Relaxed structures from a DFT study of the L12 Al3Sc(111) / 8.1 O atoms per nm² / L12 Al3Sc(111) junction

They can include metastable forms and reference structures, such as a clean host or a free molecule. Learned potentials proposed many of the starting structures, and made any amorphous part.

The stack (Al90O7Sc30), relaxed in r2SCAN under constraints:
127
Lattice="10.0101 0 0 -5.005 8.669 0 0 0 35" pbc="T T F"
Al 1.668 0 6.5
Sc 6.673 0 6.5
Al -0.834 1.445 6.5
Al 4.171 1.445 6.5
Sc 1.668 2.89 6.5
Al 6.673 2.89 6.5
Al -0.834 4.335 6.5
Al 4.171 4.335 6.5
Sc -3.337 5.779 6.5
Al 1.668 5.779 6.5
Al -0.834 7.224 6.5
Al 4.171 7.224 6.5
Sc 3.337 0 8.859
Al 8.342 0 8.859
Al 0.834 1.445 8.859
Al 5.839 1.445 8.859
Sc -1.668 2.89 8.859
Al 3.337 2.89 8.859
Al 0.834 4.335 8.859
Al 5.839 4.335 8.859
Al -1.668 5.779 8.859
Sc 3.337 5.779 8.859
Al -4.171 7.224 8.859
Al 0.834 7.224 8.859
Al 4.989 0.004 11.214
Al 7.518 1.457 11.218
Al 0.008 2.896 11.236
Al -2.497 4.341 11.216
Al 2.5 4.319 11.225
Sc -0.003 5.79 11.248
Al 5.005 5.77 11.222
Al -2.502 7.236 11.237
Al 2.507 7.209 11.207
Sc 10.008 0 11.256
Al 2.502 1.447 11.253
Sc 5.012 2.879 11.255
Sc 1.64 8.661 13.516
Al 1.699 0.011 13.629
Al 4.155 1.431 13.632
Al 9.148 1.472 13.591
Al 6.671 2.877 13.623
Al 4.198 4.289 13.601
Al -0.825 4.357 13.587
Sc -3.319 5.767 13.592
Al 1.635 5.778 13.596
Al -0.85 7.244 13.624
Al 4.158 7.179 13.571
Sc 1.657 2.888 13.681
Al 3.243 8.655 15.797
Sc 3.264 5.59 15.891
Al -4.049 7.256 15.922
Al 5.853 1.483 16.036
Sc -1.691 3.077 15.955
Al 0.773 4.348 16.045
Al 0.822 7.161 16.011
Sc 3.455 0.002 16.123
Al 0.899 1.5 16.125
Al 3.369 2.83 16.081
Al 5.803 4.334 16.056
Al -1.664 5.836 16.056
O 4.886 8.615 16.556
O 7.586 1.307 16.835
O 2.543 7.33 16.811
O 5.117 5.951 16.865
Al 2.521 1.459 18.549
Al 0.061 2.86 18.492
Al 2.431 4.258 18.547
Al 7.279 1.601 18.586
Sc 4.867 2.917 18.63
Al 7.415 4.316 18.552
Sc -0.133 5.598 18.562
Al 2.256 6.977 18.556
Al -2.42 7.182 18.587
Sc -4.766 8.644 18.63
Al 5.006 5.656 18.671
Al -0.075 8.642 18.666
O 3.959 7.098 19.108
O 1.771 8.62 19.071
O 8.973 1.49 19.164
Al 4.147 1.416 21.014
Sc 1.684 2.866 21.022
Al 6.579 2.867 21.045
Al -0.856 4.265 21.015
Al 1.567 5.722 21.036
Sc 6.691 5.729 21.016
Al -0.85 7.164 20.998
Al 4.187 7.213 21.045
Al 9.186 1.366 21.068
Al 4.145 4.309 21.052
Al -3.339 8.633 21.061
Sc 1.567 8.629 21.207
Al 0.823 1.412 23.425
Sc 8.309 2.836 23.372
Al 3.313 2.869 23.423
Al 0.796 4.298 23.419
Al 5.801 4.295 23.419
Al -1.688 5.722 23.416
Sc 3.298 5.758 23.378
Al 5.827 7.177 23.424
Sc -1.684 8.629 23.387
Al 5.784 1.443 23.459
Al 0.781 7.147 23.459
Al 3.305 8.631 23.463
Al 2.471 1.405 25.794
Al 7.476 1.405 25.794
Al -0.031 2.85 25.794
Sc 4.974 2.85 25.794
Al 2.471 4.295 25.794
Al 7.476 4.295 25.794
Sc -0.031 5.739 25.794
Al 4.974 5.739 25.794
Al -2.534 7.184 25.794
Al 2.471 7.184 25.794
Al -0.031 8.629 25.794
Sc 4.974 8.629 25.794
Al 4.14 1.405 28.154
Al 9.145 1.405 28.154
Sc 1.637 2.85 28.154
Al 6.642 2.85 28.154
Al -0.865 4.295 28.154
Al 4.14 4.295 28.154
Al 1.637 5.739 28.154
Sc 6.642 5.739 28.154
Al -0.865 7.184 28.154
Al 4.14 7.184 28.154
Al -3.368 8.629 28.154
Sc 1.637 8.629 28.154

The stack (Al90O7Sc30), relaxed in r2SCAN under constraints:
127
Lattice="10.0101 0 0 -5.005 8.669 0 0 0 35" pbc="T T F"
Al 1.668 0 6.5
Sc 6.673 0 6.5
Al -0.834 1.445 6.5
Al 4.171 1.445 6.5
Sc 1.668 2.89 6.5
Al 6.673 2.89 6.5
Al -0.834 4.335 6.5
Al 4.171 4.335 6.5
Sc -3.337 5.779 6.5
Al 1.668 5.779 6.5
Al -0.834 7.224 6.5
Al 4.171 7.224 6.5
Sc 3.337 0 8.859
Al 8.342 0 8.859
Al 0.834 1.445 8.859
Al 5.839 1.445 8.859
Sc -1.668 2.89 8.859
Al 3.337 2.89 8.859
Al 0.834 4.335 8.859
Al 5.839 4.335 8.859
Al -1.668 5.779 8.859
Sc 3.337 5.779 8.859
Al -4.171 7.224 8.859
Al 0.834 7.224 8.859
Al 4.985 0 11.211
Al 2.502 1.444 11.245
Al 7.516 1.458 11.206
Al 0.007 2.902 11.23
Sc 5.01 2.878 11.248
Al -2.498 4.342 11.226
Al 2.505 4.322 11.234
Al 5.009 5.767 11.231
Al -2.504 7.229 11.243
Al 2.51 7.203 11.211
Sc 4.999 8.666 11.25
Sc 0.006 5.792 11.256
Al 9.143 1.491 13.549
Sc 1.633 8.656 13.498
Al 1.714 0.023 13.602
Al 4.161 1.43 13.624
Al 6.669 2.868 13.62
Al 4.181 4.293 13.601
Al -0.822 4.373 13.592
Al 1.669 5.776 13.647
Sc 6.665 5.769 13.636
Al -0.85 7.226 13.635
Al 4.142 7.18 13.578
Sc 1.66 2.894 13.663
Al 3.192 8.661 15.761
Al -4.106 7.284 15.865
Al 5.846 1.455 15.997
Sc -1.646 3.052 15.955
Al 5.853 4.2 15.991
Sc 3.41 5.625 16.005
Al 0.84 7.148 16.027
Al 0.957 1.572 16.078
Al 3.374 2.834 16.053
Al 0.828 4.365 16.054
Al -1.701 5.819 16.076
Sc -1.557 8.654 16.113
O 9.878 0.142 16.385
O 7.555 1.309 16.822
O 2.543 7.365 16.855
O 5.032 6.544 17.231
Sc 5.137 8.432 18.429
Al 2.445 1.406 18.525
Al 0.033 2.783 18.523
Al 2.385 4.236 18.541
Al 7.347 4.31 18.509
Al 7.261 1.583 18.579
Sc 4.819 2.92 18.581
Sc -0.173 5.555 18.569
Al 2.187 6.962 18.582
Al -2.412 7.169 18.626
Al 4.888 5.619 18.744
Al -0.127 8.636 18.661
O 8.962 1.365 19.112
O 1.696 8.616 19.071
O 3.82 7.083 19.319
Al 9.165 1.331 21.018
Al 4.097 1.383 20.997
Sc 1.643 2.832 21.017
Al 6.541 2.83 21.024
Al -0.905 4.211 21.007
Sc 6.656 5.684 21.025
Al -0.894 7.136 20.995
Al -3.406 8.591 21.007
Al 4.105 4.261 21.072
Al 1.502 5.675 21.06
Al 4.16 7.181 21.137
Sc 1.515 8.605 21.208
Al 0.774 1.369 23.413
Al 3.263 2.825 23.421
Sc 8.259 2.795 23.367
Al 0.745 4.252 23.418
Al 5.756 4.253 23.421
Al -1.734 5.681 23.416
Sc 3.247 5.713 23.39
Al 5.789 7.133 23.431
Sc -1.735 8.591 23.374
Al 3.261 8.593 23.448
Al 5.737 1.402 23.455
Al 0.729 7.114 23.463
Al 2.423 1.364 25.791
Al 7.428 1.364 25.791
Al -0.08 2.809 25.791
Sc 4.925 2.809 25.791
Al 2.423 4.254 25.791
Al 7.428 4.254 25.791
Sc -0.08 5.699 25.791
Al 4.925 5.699 25.791
Al -2.582 7.143 25.791
Al 2.423 7.143 25.791
Al -0.08 8.588 25.791
Sc 4.925 8.588 25.791
Al 4.091 1.364 28.151
Al 9.096 1.364 28.151
Sc 1.589 2.809 28.151
Al 6.594 2.809 28.151
Al -0.914 4.254 28.151
Al 4.091 4.254 28.151
Al 1.589 5.699 28.151
Sc 6.594 5.699 28.151
Al -0.914 7.143 28.151
Al 4.091 7.143 28.151
Al -3.416 8.588 28.151
Sc 1.589 8.588 28.151

The stack (Al90O7Sc30), relaxed in r2SCAN under constraints:
127
Lattice="10.0101 0 0 -5.005 8.669 0 0 0 35" pbc="T T F"
Al 1.668 0 6.5
Sc 6.673 0 6.5
Al -0.834 1.445 6.5
Al 4.171 1.445 6.5
Sc 1.668 2.89 6.5
Al 6.673 2.89 6.5
Al -0.834 4.335 6.5
Al 4.171 4.335 6.5
Sc -3.337 5.779 6.5
Al 1.668 5.779 6.5
Al -0.834 7.224 6.5
Al 4.171 7.224 6.5
Sc 3.337 0 8.859
Al 8.342 0 8.859
Al 0.834 1.445 8.859
Al 5.839 1.445 8.859
Sc -1.668 2.89 8.859
Al 3.337 2.89 8.859
Al 0.834 4.335 8.859
Al 5.839 4.335 8.859
Al -1.668 5.779 8.859
Sc 3.337 5.779 8.859
Al -4.171 7.224 8.859
Al 0.834 7.224 8.859
Al 4.983 0 11.2
Al 2.492 1.445 11.249
Al 7.525 1.471 11.199
Al 0.009 2.906 11.236
Al 2.506 4.313 11.236
Al -2.499 4.356 11.236
Al 5.014 5.763 11.236
Al -2.513 7.224 11.249
Al 2.52 7.198 11.199
Sc 10.002 0 11.255
Sc 5.013 2.872 11.25
Sc 0.008 5.797 11.25
Sc 6.687 0 13.444
Al 1.65 0 13.618
Al 4.173 1.422 13.631
Al -0.862 1.494 13.579
Al 6.68 2.893 13.611
Al 4.182 4.283 13.593
Al -0.823 4.386 13.593
Al 1.675 5.776 13.611
Al -0.832 7.247 13.631
Al 4.143 7.175 13.579
Sc 1.655 2.88 13.693
Sc 6.66 5.789 13.693
Al 8.213 0 15.781
Al 5.859 1.469 15.923
Sc -1.66 3.075 15.949
Sc 3.345 5.594 15.949
Al 0.854 7.2 15.922
Sc 3.285 0 16.018
Al 0.837 1.554 16.103
Al 3.373 2.826 16.085
Al 5.803 4.272 16.071
Al 0.798 4.398 16.071
Al -1.632 5.843 16.085
Al 5.842 7.116 16.103
O 9.861 0 16.532
O 7.537 1.335 16.817
O 2.532 7.333 16.817
O 5.231 -0.001 16.854
Al 2.534 1.51 18.509
Al 0.024 2.874 18.496
Al 2.384 4.313 18.53
Al 7.389 4.356 18.531
Al 5.029 5.795 18.496
Al -2.47 7.16 18.509
Sc 0.235 0 18.589
Al 7.244 1.646 18.57
Sc 4.845 3.095 18.628
Sc -0.16 5.574 18.628
Al 2.239 7.023 18.57
Al 4.858 0.002 18.663
O 6.696 0 19.055
O 8.928 1.499 19.154
O 3.924 7.17 19.154
Al 1.635 0 21.042
Al 4.126 1.482 20.992
Sc 1.659 2.909 21.005
Al 6.544 2.908 21.044
Al -0.891 4.289 21.028
Al 4.114 4.38 21.028
Al 1.538 5.762 21.044
Sc 6.664 5.76 21.005
Al -0.88 7.188 20.991
Al 9.168 1.407 21.051
Al 4.163 7.262 21.051
Sc 6.542 0 21.2
Sc 3.295 0 23.366
Al 8.285 0 23.449
Al 0.798 1.452 23.416
Al 3.287 2.909 23.409
Sc 8.279 2.874 23.366
Al 0.769 4.336 23.415
Al 5.774 4.334 23.415
Al -1.718 5.76 23.409
Sc 3.274 5.796 23.366
Al 5.803 7.218 23.416
Al 5.757 1.481 23.451
Al 0.752 7.188 23.451
Al 4.944 0 25.784
Sc 9.949 0 25.784
Al 2.442 1.445 25.784
Al 7.447 1.445 25.784
Al -0.061 2.89 25.784
Sc 4.944 2.89 25.784
Al 2.442 4.335 25.784
Al 7.447 4.335 25.784
Sc -0.061 5.78 25.784
Al 4.944 5.78 25.784
Al -2.563 7.224 25.784
Al 2.442 7.224 25.784
Al 1.608 0 28.144
Sc 6.613 0 28.144
Al 4.11 1.445 28.144
Al 9.115 1.445 28.144
Sc 1.608 2.89 28.144
Al 6.613 2.89 28.144
Al -0.895 4.335 28.144
Al 4.11 4.335 28.144
Al 1.608 5.78 28.144
Sc 6.613 5.78 28.144
Al -0.895 7.224 28.144
Al 4.11 7.224 28.144

The stack (Al90O7Sc30), relaxed in r2SCAN under constraints:
127
Lattice="10.0101 0 0 -5.005 8.669 0 0 0 35" pbc="T T F"
Al 1.668 0 6.5
Sc 6.673 0 6.5
Al -0.834 1.445 6.5
Al 4.171 1.445 6.5
Sc 1.668 2.89 6.5
Al 6.673 2.89 6.5
Al -0.834 4.335 6.5
Al 4.171 4.335 6.5
Sc -3.337 5.779 6.5
Al 1.668 5.779 6.5
Al -0.834 7.224 6.5
Al 4.171 7.224 6.5
Sc 3.337 0 8.859
Al 8.342 0 8.859
Al 0.834 1.445 8.859
Al 5.839 1.445 8.859
Sc -1.668 2.89 8.859
Al 3.337 2.89 8.859
Al 0.834 4.335 8.859
Al 5.839 4.335 8.859
Al -1.668 5.779 8.859
Sc 3.337 5.779 8.859
Al -4.171 7.224 8.859
Al 0.834 7.224 8.859
Al 2.499 1.441 11.246
Al 7.52 1.464 11.212
Al 0.005 2.901 11.231
Sc 5.01 2.874 11.239
Al -2.501 4.348 11.232
Al 2.504 4.32 11.23
Sc 0.005 5.791 11.245
Al 5.013 5.767 11.235
Al 2.512 7.206 11.21
Al -0.014 8.668 11.211
Sc 10.004 0 11.255
Al -2.506 7.228 11.252
Sc 1.645 8.667 13.508
Al 1.706 0.016 13.625
Al 4.164 1.434 13.604
Al 9.144 1.491 13.569
Al 6.668 2.896 13.622
Al 4.179 4.282 13.573
Al -0.832 4.377 13.584
Al 1.661 5.775 13.611
Al -0.837 7.229 13.612
Al 4.136 7.185 13.576
Sc 1.649 2.883 13.667
Sc 6.65 5.79 13.677
Al 8.243 0 15.78
Sc 3.331 5.582 15.917
Al 5.871 1.502 15.993
Al 3.375 2.827 16.032
Sc -1.656 3.075 15.952
Al 5.822 4.29 16.036
Al 0.823 4.356 16.05
Al -1.624 5.847 16.039
Al 0.876 7.163 16.012
Al -4.08 7.261 15.95
Sc 3.518 0.02 16.054
Al 0.951 1.527 16.097
O 9.89 0.066 16.487
O 7.575 1.317 16.825
O 2.63 7.33 16.837
O 5.922 6.881 17.745
Al 2.527 1.45 18.506
Al 0.049 2.88 18.523
Al 2.405 4.285 18.524
Al 7.252 1.622 18.572
Sc 4.86 3.005 18.552
Al 7.414 4.326 18.563
Sc -0.148 5.619 18.558
Al 2.243 6.995 18.568
Al -2.433 7.169 18.57
Al -0.09 8.642 18.639
Sc -4.8 8.661 18.605
Al 4.96 5.685 18.722
O 8.938 1.503 19.149
O 1.742 8.643 19.068
O 3.898 7.133 19.23
Al 4.15 1.42 20.989
Sc 1.689 2.854 21.015
Al 6.575 2.854 21.05
Al -0.845 4.254 21.025
Al -0.842 7.158 21.001
Al -3.336 8.605 21.02
Al 9.196 1.386 21.06
Al 4.151 4.301 21.063
Al 1.565 5.711 21.051
Sc 6.71 5.691 21.098
Al 4.218 7.21 21.094
Sc 1.571 8.629 21.206
Al 0.826 1.407 23.433
Sc 8.312 2.829 23.382
Al 3.312 2.856 23.426
Al 0.801 4.289 23.425
Al 5.803 4.28 23.442
Al -1.68 5.711 23.439
Sc 3.305 5.748 23.386
Al 5.833 7.173 23.447
Sc -1.685 8.62 23.376
Al 5.787 1.432 23.463
Al 0.785 7.146 23.464
Al 3.311 8.625 23.462
Al 2.474 1.398 25.802
Al 7.479 1.398 25.802
Al -0.029 2.843 25.802
Sc 4.977 2.843 25.802
Al 2.474 4.288 25.802
Al 7.479 4.288 25.802
Sc -0.029 5.733 25.802
Al 4.977 5.733 25.802
Al -2.531 7.177 25.802
Al 2.474 7.177 25.802
Al -0.029 8.622 25.802
Sc 4.977 8.622 25.802
Al 4.142 1.398 28.161
Al 9.147 1.398 28.161
Sc 1.64 2.843 28.161
Al 6.645 2.843 28.161
Al -0.863 4.288 28.161
Al 4.142 4.288 28.161
Al 1.64 5.733 28.161
Sc 6.645 5.733 28.161
Al -0.863 7.177 28.161
Al 4.142 7.177 28.161
Al -3.365 8.622 28.161
Sc 1.64 8.622 28.161

The stack (Al90O7Sc30), relaxed in r2SCAN under constraints:
127
Lattice="10.0101 0 0 -5.005 8.669 0 0 0 35" pbc="T T F"
Al 1.668 0 6.5
Sc 6.673 0 6.5
Al -0.834 1.445 6.5
Al 4.171 1.445 6.5
Sc 1.668 2.89 6.5
Al 6.673 2.89 6.5
Al -0.834 4.335 6.5
Al 4.171 4.335 6.5
Sc -3.337 5.779 6.5
Al 1.668 5.779 6.5
Al -0.834 7.224 6.5
Al 4.171 7.224 6.5
Sc 3.337 0 8.859
Al 8.342 0 8.859
Al 0.834 1.445 8.859
Al 5.839 1.445 8.859
Sc -1.668 2.89 8.859
Al 3.337 2.89 8.859
Al 0.834 4.335 8.859
Al 5.839 4.335 8.859
Al -1.668 5.779 8.859
Sc 3.337 5.779 8.859
Al -4.171 7.224 8.859
Al 0.834 7.224 8.859
Al 4.98 0.004 11.204
Al 7.525 1.465 11.205
Al 0.007 2.903 11.25
Al -2.492 4.346 11.225
Al 2.501 4.311 11.232
Al 5.005 5.765 11.227
Al -2.511 7.231 11.232
Al 2.511 7.201 11.191
Sc 10.003 0.001 11.253
Al 2.493 1.454 11.252
Sc 5.018 2.876 11.256
Sc -0.001 5.795 11.257
Sc 1.679 8.657 13.452
Al 1.663 0.012 13.608
Al 4.165 1.419 13.627
Al 9.153 1.48 13.61
Al 6.706 2.889 13.61
Al 4.205 4.278 13.607
Al -0.824 4.363 13.622
Sc -3.319 5.778 13.613
Al 1.647 5.772 13.592
Al 4.156 7.172 13.571
Al -0.836 7.25 13.648
Sc 1.66 2.882 13.717
Al 8.177 0.005 15.809
Al 5.876 1.436 15.859
Sc 3.268 5.591 15.891
Al -4.141 7.252 15.937
Sc 3.278 0.018 16.048
Sc -1.686 3.074 16.037
Al 0.8 7.192 15.979
Al 3.391 2.831 16.114
Al 5.803 4.303 16.068
Al 0.759 4.376 16.094
Al -1.663 5.849 16.102
Al 0.811 1.51 16.164
O 4.807 8.609 16.586
O 2.498 7.31 16.8
O 5.218 0.055 16.88
O 7.476 1.328 16.871
O 5.105 5.908 16.883
Al 2.428 4.242 18.546
Al 2.56 1.435 18.555
Al 0.006 2.832 18.564
Al 7.425 4.274 18.613
Sc -0.143 5.57 18.64
Al 2.213 7 18.556
Al -2.469 7.189 18.584
Sc 0.182 0.045 18.682
Al 7.619 1.591 18.701
Sc 4.897 2.931 18.673
Al 4.991 5.669 18.691
Al -0.105 8.524 18.685
O 6.74 0.022 19.026
O 3.928 7.103 19.091
Al 4.168 1.424 21.01
Al 9.183 1.394 21.046
Sc 1.659 2.847 20.998
Al 6.63 2.872 21.021
Al -0.871 4.258 21.034
Al 4.144 4.311 21.049
Al 1.579 5.724 21.037
Sc 6.691 5.744 21.027
Al -0.837 7.157 21.029
Al 4.184 7.234 21.024
Al -3.318 8.631 21.061
Sc 1.621 8.666 21.183
Al 0.828 1.413 23.418
Al 3.318 2.876 23.42
Sc 8.318 2.851 23.395
Al 0.809 4.303 23.419
Al 5.808 4.309 23.422
Al -1.68 5.737 23.424
Sc 3.311 5.771 23.367
Al 5.834 7.196 23.431
Sc -1.67 8.642 23.391
Al 5.801 1.452 23.455
Al 0.797 7.169 23.451
Al 3.325 8.65 23.464
Al 2.484 1.418 25.794
Al 7.489 1.418 25.794
Al -0.018 2.863 25.794
Sc 4.987 2.863 25.794
Al 2.484 4.308 25.794
Al 7.489 4.308 25.794
Sc -0.018 5.753 25.794
Al 4.987 5.753 25.794
Al -2.521 7.197 25.794
Al 2.484 7.197 25.794
Al -0.018 8.642 25.794
Sc 4.987 8.642 25.794
Al 4.153 1.418 28.153
Al 9.158 1.418 28.153
Sc 1.65 2.863 28.153
Al 6.655 2.863 28.153
Al -0.853 4.308 28.153
Al 4.153 4.308 28.153
Al 1.65 5.753 28.153
Sc 6.655 5.753 28.153
Al -0.853 7.197 28.153
Al 4.153 7.197 28.153
Al -3.355 8.642 28.153
Sc 1.65 8.642 28.153

The stack (Al90O7Sc30), relaxed in r2SCAN under constraints:
127
Lattice="10.0101 0 0 -5.005 8.669 0 0 0 35" pbc="T T F"
Al 1.668 0 6.5
Sc 6.673 0 6.5
Al -0.834 1.445 6.5
Al 4.171 1.445 6.5
Sc 1.668 2.89 6.5
Al 6.673 2.89 6.5
Al -0.834 4.335 6.5
Al 4.171 4.335 6.5
Sc -3.337 5.779 6.5
Al 1.668 5.779 6.5
Al -0.834 7.224 6.5
Al 4.171 7.224 6.5
Sc 3.337 0 8.859
Al 8.342 0 8.859
Al 0.834 1.445 8.859
Al 5.839 1.445 8.859
Sc -1.668 2.89 8.859
Al 3.337 2.89 8.859
Al 0.834 4.335 8.859
Al 5.839 4.335 8.859
Al -1.668 5.779 8.859
Sc 3.337 5.779 8.859
Al -4.171 7.224 8.859
Al 0.834 7.224 8.859
Al 5 0 11.2
Al 7.522 1.463 11.226
Al 0.01 2.897 11.228
Sc 5.015 2.884 11.235
Al -2.496 4.34 11.229
Al 2.509 4.329 11.229
Sc 0.01 5.785 11.235
Al 5.015 5.772 11.228
Al 2.517 7.206 11.226
Sc 0.002 0 11.266
Al 2.501 1.441 11.251
Al -2.504 7.228 11.251
Sc 6.618 0 13.549
Al 4.133 1.472 13.563
Al 9.135 1.471 13.591
Al 6.668 2.9 13.641
Al 4.185 4.301 13.56
Al -0.82 4.367 13.56
Al 1.663 5.769 13.641
Al -0.872 7.197 13.563
Al 4.13 7.198 13.591
Al 1.692 0 13.668
Sc 1.649 2.882 13.665
Sc 6.654 5.787 13.665
O 5.929 0 15.596
Al 8.379 0 15.838
Sc -1.57 3.092 15.938
Sc 3.436 5.577 15.938
Al 3.451 2.817 16.023
Al -1.554 5.852 16.023
Sc 3.602 0 16.061
Al 1.013 1.522 16.122
Al 0.91 4.302 16.07
Al 5.915 4.366 16.07
Al -3.992 7.147 16.122
Al 5.951 1.696 16.165
Al 0.946 6.972 16.165
O 0.012 0 16.568
O 7.703 1.341 16.83
O 2.698 7.328 16.83
Al 2.63 1.494 18.514
Al 0.16 2.891 18.507
Al 2.509 4.305 18.543
Al -2.496 4.363 18.543
Al 5.165 5.778 18.507
Al -2.375 7.175 18.514
Sc 0.345 0 18.644
Al 7.361 1.648 18.582
Sc 4.963 3.032 18.574
Sc -0.042 5.637 18.574
Al 2.356 7.021 18.582
Al 5.006 0 18.758
O 6.873 0 19.079
O 9.059 1.531 19.149
O 4.054 7.138 19.149
Al 4.247 1.468 21.006
Sc 1.781 2.907 21.015
Al 6.671 2.909 21.04
Al -0.76 4.308 21.021
Al 4.245 4.361 21.021
Sc -3.224 5.762 21.015
Al 1.665 5.76 21.04
Al -0.758 7.201 21.006
Al 1.767 0 21.055
Al -0.72 1.412 21.055
Al 4.285 7.257 21.055
Sc 6.673 0 21.213
Sc 3.415 0 23.381
Al 0.919 1.453 23.422
Sc -1.605 2.876 23.367
Al 3.409 2.909 23.416
Al 0.893 4.337 23.417
Al 5.898 4.332 23.417
Al -1.596 5.76 23.416
Sc 3.4 5.793 23.367
Al -4.086 7.216 23.422
Al 8.409 0 23.458
Al 5.88 1.483 23.456
Al 0.875 7.186 23.456
Sc 0.063 0 25.79
Al 5.068 0 25.79
Al 2.565 1.445 25.79
Al 7.57 1.445 25.79
Al 0.063 2.89 25.79
Sc 5.068 2.89 25.79
Al -2.44 4.335 25.79
Al 2.565 4.335 25.79
Sc 0.063 5.779 25.79
Al 5.068 5.779 25.79
Al -2.44 7.224 25.79
Al 2.565 7.224 25.79
Al 1.731 0 28.149
Sc 6.736 0 28.149
Al -0.772 1.445 28.149
Al 4.234 1.445 28.149
Sc 1.731 2.89 28.149
Al 6.736 2.89 28.149
Al -0.772 4.335 28.149
Al 4.234 4.335 28.149
Sc -3.274 5.779 28.149
Al 1.731 5.779 28.149
Al -0.772 7.224 28.149
Al 4.234 7.224 28.149

The stack (Al90O7Sc30), relaxed in r2SCAN under constraints:
127
Lattice="10.0101 0 0 -5.005 8.669 0 0 0 35" pbc="T T F"
Al 1.668 0 6.5
Sc 6.673 0 6.5
Al -0.834 1.445 6.5
Al 4.171 1.445 6.5
Sc 1.668 2.89 6.5
Al 6.673 2.89 6.5
Al -0.834 4.335 6.5
Al 4.171 4.335 6.5
Sc -3.337 5.779 6.5
Al 1.668 5.779 6.5
Al -0.834 7.224 6.5
Al 4.171 7.224 6.5
Sc 3.337 0 8.859
Al 8.342 0 8.859
Al 0.834 1.445 8.859
Al 5.839 1.445 8.859
Sc -1.668 2.89 8.859
Al 3.337 2.89 8.859
Al 0.834 4.335 8.859
Al 5.839 4.335 8.859
Al -1.668 5.779 8.859
Sc 3.337 5.779 8.859
Al -4.171 7.224 8.859
Al 0.834 7.224 8.859
Al 4.987 0.005 11.213
Al 7.521 1.46 11.223
Al 0.007 2.9 11.244
Al -2.494 4.337 11.221
Al 2.5 4.316 11.222
Al 5.002 5.771 11.218
Al -2.504 7.236 11.234
Al 2.507 7.214 11.202
Sc 0.002 0.003 11.255
Al 2.502 1.449 11.256
Sc 5.016 2.879 11.251
Sc -0.005 5.792 11.255
Sc 6.641 -0.001 13.511
Al 1.7 0.014 13.644
Al 4.156 1.439 13.631
Al 9.147 1.478 13.607
Al 6.686 2.881 13.634
Al -0.832 4.349 13.611
Al 4.204 4.282 13.584
Al 1.663 5.765 13.571
Sc 6.674 5.771 13.579
Al -0.857 7.241 13.64
Al 4.16 7.188 13.56
Sc 1.658 2.883 13.688
Al 8.259 0.021 15.794
Sc 3.3 5.566 15.884
Al 0.903 7.137 15.901
Al -4.046 7.279 15.947
Al 5.873 1.536 16.01
Sc -1.67 3.061 16.041
Al -1.695 5.828 16.008
Sc 3.45 0.028 16.113
Al 3.36 2.832 16.091
Al 5.836 4.339 16.06
Al 0.79 4.353 16.054
Al 0.902 1.498 16.159
O 4.886 8.63 16.57
O 2.635 7.303 16.743
O 7.541 1.282 16.879
O 5.144 5.943 16.867
O 0.424 7.392 17.659
Al 2.514 1.47 18.543
Al 2.401 4.314 18.538
Al 2.206 7.086 18.479
Al -0.013 2.875 18.563
Sc 4.865 2.95 18.617
Al 7.401 4.316 18.603
Sc -0.175 5.65 18.603
Al -2.527 7.273 18.637
Sc 0.129 0.101 18.685
Al 7.545 1.663 18.691
Al 4.99 5.716 18.674
Al 4.945 0.1 18.761
O 6.816 0.061 19.099
O 3.917 7.138 19.086
Al 4.151 1.504 21.044
Al 9.161 1.46 21.048
Sc 1.64 2.902 20.991
Al 6.599 2.929 21.023
Al -0.886 4.325 21.042
Al 4.118 4.37 21.027
Sc -3.342 5.789 21.031
Al 1.552 5.784 20.992
Al -0.869 7.249 21.005
Al 4.166 7.281 21.016
Al 1.655 0.017 21.063
Sc 6.61 0.05 21.199
Sc 3.304 0.03 23.396
Al 0.8 1.472 23.416
Al 3.286 2.939 23.418
Sc 8.29 2.907 23.397
Al 0.781 4.36 23.412
Al 5.777 4.367 23.418
Al -1.706 5.793 23.424
Sc 3.277 5.832 23.357
Al 0.762 7.219 23.449
Al 5.805 7.25 23.429
Al 8.31 0.035 23.467
Al 5.77 1.513 23.46
Al 4.958 0.031 25.795
Sc 9.963 0.031 25.795
Al 2.455 1.475 25.795
Al 7.46 1.475 25.795
Al -0.047 2.92 25.795
Sc 4.958 2.92 25.795
Al 2.455 4.365 25.795
Al 7.46 4.365 25.795
Sc -0.047 5.81 25.795
Al 4.958 5.81 25.795
Al -2.55 7.255 25.795
Al 2.455 7.255 25.795
Al 1.621 0.031 28.155
Sc 6.626 0.031 28.155
Al 4.124 1.475 28.155
Al 9.129 1.475 28.155
Sc 1.621 2.92 28.155
Al 6.626 2.92 28.155
Al -0.881 4.365 28.155
Al 4.124 4.365 28.155
Al 1.621 5.81 28.155
Sc 6.626 5.81 28.155
Al -0.881 7.255 28.155
Al 4.124 7.255 28.155
